Relaxed structures: Fm-3m Ag(111) on P312 SrGeTeO6(0001)

6 cells of Ag(111) on 2 of SrGeTeO6(0001), with [1-21] along [2-1-10]; the film is strained by +1.3% and +1.3% in the plane and −0.9% along its normal. The learned potential PET-MAD placed the film on the substrate, for up to three pairs of terminations. DFT then relaxed up to 6 Å on each side of the interface, with the rest of the substrate held and the rest of the film rigid, and the same atoms of each slab alone.

The interface (30 Ag, 8 Ge, 48 O, 8 Sr and 8 Te atoms), relaxed in r2SCAN+rVV10:
102
Lattice="-2.5336 4.3884 0 -7.6009 -4.3884 0 0 0 46.08" pbc="T T F"
Sr -10.077 -0.023 6.997
O -7.127 -0.027 8.121
O -6.67 -2.678 8.194
O -9.118 -1.751 8.151
O -4.068 -1.63 8.204
O -1.886 -0.025 8.226
O -4.064 1.725 8.164
Te -7.565 1.483 9.235
Ge -5.075 2.885 9.248
Ge -7.582 -1.424 9.287
Te -2.56 1.442 9.309
O -8.542 -2.694 10.345
O -6.032 -1.638 10.332
O -8.235 0.005 10.338
O -5.984 1.631 10.35
O -3.134 -0.051 10.366
O -3.509 2.743 10.37
Sr -7.599 -4.38 11.986
Sr -5.067 -0.01 11.984
O -6.648 -2.711 13.608
O -9.159 -1.664 13.608
O -4.092 -1.664 13.608
O -6.996 -0.013 13.608
O -1.929 -0.013 13.608
O -4.114 1.677 13.608
Te -5.067 -2.926 14.683
Ge -7.601 -1.463 14.683
Ge -2.534 -1.463 14.683
Te -2.534 1.463 14.683
O -8.554 -2.711 15.758
O -6.043 -1.664 15.758
O -8.206 -0.013 15.758
O -3.139 -0.013 15.758
O -6.02 1.677 15.758
O -3.509 2.724 15.758
Sr -5.067 0 17.382
Sr 0 0 17.382
O -6.648 -2.711 19.006
O -9.159 -1.664 19.006
O -4.092 -1.664 19.006
O -6.996 -0.013 19.006
O -1.929 -0.013 19.006
O -4.114 1.677 19.006
Te -5.067 -2.926 20.081
Ge -7.601 -1.463 20.081
Ge -2.534 -1.463 20.081
Te -2.534 1.463 20.081
O -8.554 -2.711 21.155
O -6.043 -1.664 21.155
O -8.206 -0.013 21.155
O -3.139 -0.013 21.155
O -6.02 1.677 21.155
O -3.509 2.724 21.155
Sr -5.058 0.009 22.775
Sr -2.541 4.379 22.78
O -6.689 -2.719 24.387
O -4.086 -1.668 24.373
O -9.171 -1.626 24.443
O -6.983 -0.035 24.389
O -1.903 0.004 24.421
O -4.1 1.659 24.425
Te -7.632 1.444 25.428
Ge -7.632 -1.465 25.522
Te -2.502 1.484 25.54
Ge -5.033 2.933 25.455
O -6.064 -1.69 26.516
O -8.536 -2.699 26.612
O -8.117 0.002 26.595
O -3.082 -0.041 26.553
O -6.093 1.796 26.552
O -3.574 2.635 26.635
Sr -5.093 0.05 27.661
Ag -8.481 -2.817 29.385
Ag -8.464 0.101 29.709
Ag -3.424 3.013 29.69
Ag -6.085 -1.454 30.1
Ag -3.265 0.176 30.091
Ag -6.029 1.707 30.105
Ag -7.727 -4.136 31.995
Ag -7.764 -1.275 32.228
Ag -2.583 1.72 32.221
Ag -5.168 -2.833 32.301
Ag -2.53 -1.306 32.298
Ag -5.106 0.111 32.258
Ag -6.829 -2.762 34.565
Ag -9.362 -1.299 34.565
Ag -4.295 -1.299 34.565
Ag -6.829 0.164 34.565
Ag -1.761 0.164 34.565
Ag -4.295 1.627 34.565
Ag -8.52 -2.759 36.891
Ag -5.986 -1.296 36.891
Ag -8.52 0.167 36.891
Ag -3.453 0.167 36.891
Ag -5.986 1.629 36.891
Ag -3.453 3.092 36.891
Ag -7.673 -4.223 39.223
Ag -5.139 -2.761 39.223
Ag -7.673 -1.298 39.223
Ag -2.606 -1.298 39.223
Ag -5.139 0.165 39.223
Ag -2.606 1.628 39.223

The slab of P312 SrGeTeO6(0001) alone (8 Ge, 48 O, 8 Sr and 8 Te atoms), relaxed in r2SCAN+rVV10:
72
Lattice="-2.5336 4.3884 0 -7.6009 -4.3884 0 0 0 34.56" pbc="T T F"
Sr -10.077 -0.023 6.898
O -7.127 -0.027 8.023
O -6.67 -2.678 8.096
O -9.118 -1.751 8.053
O -4.068 -1.63 8.106
O -1.886 -0.025 8.127
O -4.064 1.725 8.066
Te -7.565 1.483 9.137
Ge -7.582 -1.424 9.189
Te -2.56 1.442 9.21
Ge -5.075 2.885 9.15
O -8.542 -2.694 10.247
O -6.032 -1.638 10.234
O -8.235 0.005 10.24
O -3.134 -0.051 10.268
O -5.984 1.631 10.252
O -3.509 2.743 10.272
Sr -7.599 -4.38 11.888
Sr -5.067 -0.01 11.886
O -6.648 -2.711 13.51
O -9.159 -1.664 13.51
O -4.092 -1.664 13.51
O -6.996 -0.013 13.51
O -1.929 -0.013 13.51
O -4.114 1.677 13.51
Te -5.067 -2.926 14.585
Ge -7.601 -1.463 14.585
Ge -2.534 -1.463 14.585
Te -2.534 1.463 14.585
O -8.554 -2.711 15.66
O -6.043 -1.664 15.66
O -8.206 -0.013 15.66
O -3.139 -0.013 15.66
O -6.02 1.677 15.66
O -3.509 2.724 15.66
Sr -5.067 0 17.284
Sr 0 0 17.284
O -6.648 -2.711 18.907
O -9.159 -1.664 18.907
O -4.092 -1.664 18.907
O -6.996 -0.013 18.907
O -1.929 -0.013 18.907
O -4.114 1.677 18.907
Te -5.067 -2.926 19.982
Ge -7.601 -1.463 19.982
Ge -2.534 -1.463 19.982
Te -2.534 1.463 19.982
O -8.554 -2.711 21.057
O -6.043 -1.664 21.057
O -8.206 -0.013 21.057
O -3.139 -0.013 21.057
O -6.02 1.677 21.057
O -3.509 2.724 21.057
Sr -5.058 -0.006 22.682
Sr -0.012 0.007 22.682
O -6.672 -2.69 24.301
O -4.077 -1.674 24.327
O -9.186 -1.622 24.315
O -6.988 -0.019 24.3
O -1.919 -0.015 24.331
O -4.115 1.644 24.33
Te -5.102 -2.943 25.363
Ge -7.644 -1.456 25.413
Te -2.505 1.481 25.427
Ge -5.03 2.922 25.379
O -6.041 -1.641 26.442
O -8.527 -2.713 26.454
O -8.143 0.001 26.496
O -3.119 -0.045 26.469
O -6.085 1.755 26.518
O -3.583 2.617 26.536
Sr -5.067 0.049 27.661

The strained slab of Fm-3m Ag(111) alone (30 Ag atoms), relaxed in r2SCAN+rVV10:
30
Lattice="-2.5336 4.3884 0 -7.6009 -4.3884 0 0 0 22.4" pbc="T T F"
Ag -8.514 -2.755 6.539
Ag -5.98 -1.292 6.54
Ag -8.514 0.171 6.539
Ag -3.447 0.17 6.539
Ag -5.98 1.633 6.539
Ag -3.446 3.096 6.539
Ag -7.665 -4.227 8.86
Ag -5.131 -2.765 8.86
Ag -7.665 -1.302 8.86
Ag -2.597 -1.302 8.86
Ag -5.131 0.16 8.86
Ag -2.598 1.624 8.86
Ag -6.824 -2.763 11.197
Ag -9.358 -1.3 11.197
Ag -4.29 -1.3 11.197
Ag -6.824 0.163 11.197
Ag -1.757 0.163 11.197
Ag -4.29 1.626 11.197
Ag -8.515 -2.76 13.522
Ag -5.982 -1.297 13.522
Ag -8.515 0.165 13.522
Ag -3.448 0.165 13.522
Ag -5.982 1.628 13.522
Ag -3.448 3.091 13.522
Ag -7.668 -4.225 15.855
Ag -5.135 -2.762 15.855
Ag -7.668 -1.299 15.855
Ag -2.601 -1.299 15.855
Ag -5.135 0.164 15.855
Ag -2.601 1.627 15.855
